Relaxed crystal structures

BBi (F-43m), relaxed in r2SCAN+rVV10:
{"group": "F-43m", "cell": {"a": 5.47}, "sites": [["B", "4a", 0, 0, 0], ["Bi", "4c", 0.25, 0.25, 0.25]]}

YSb (F-43m), relaxed in r2SCAN+rVV10:
{"group": "F-43m", "cell": {"a": 6.908}, "sites": [["Y", "4a", 0, 0, 0], ["Sb", "4c", 0.25, 0.25, 0.25]]}

AuI (F-43m), relaxed in r2SCAN+rVV10:
{"group": "F-43m", "cell": {"a": 6.409}, "sites": [["Au", "4a", 0, 0, 0], ["I", "4c", 0.25, 0.25, 0.25]]}

OsSi (F-43m), relaxed in r2SCAN+rVV10:
{"group": "F-43m", "cell": {"a": 5.329}, "sites": [["Os", "4a", 0, 0, 0], ["Si", "4c", 0.25, 0.25, 0.25]]}
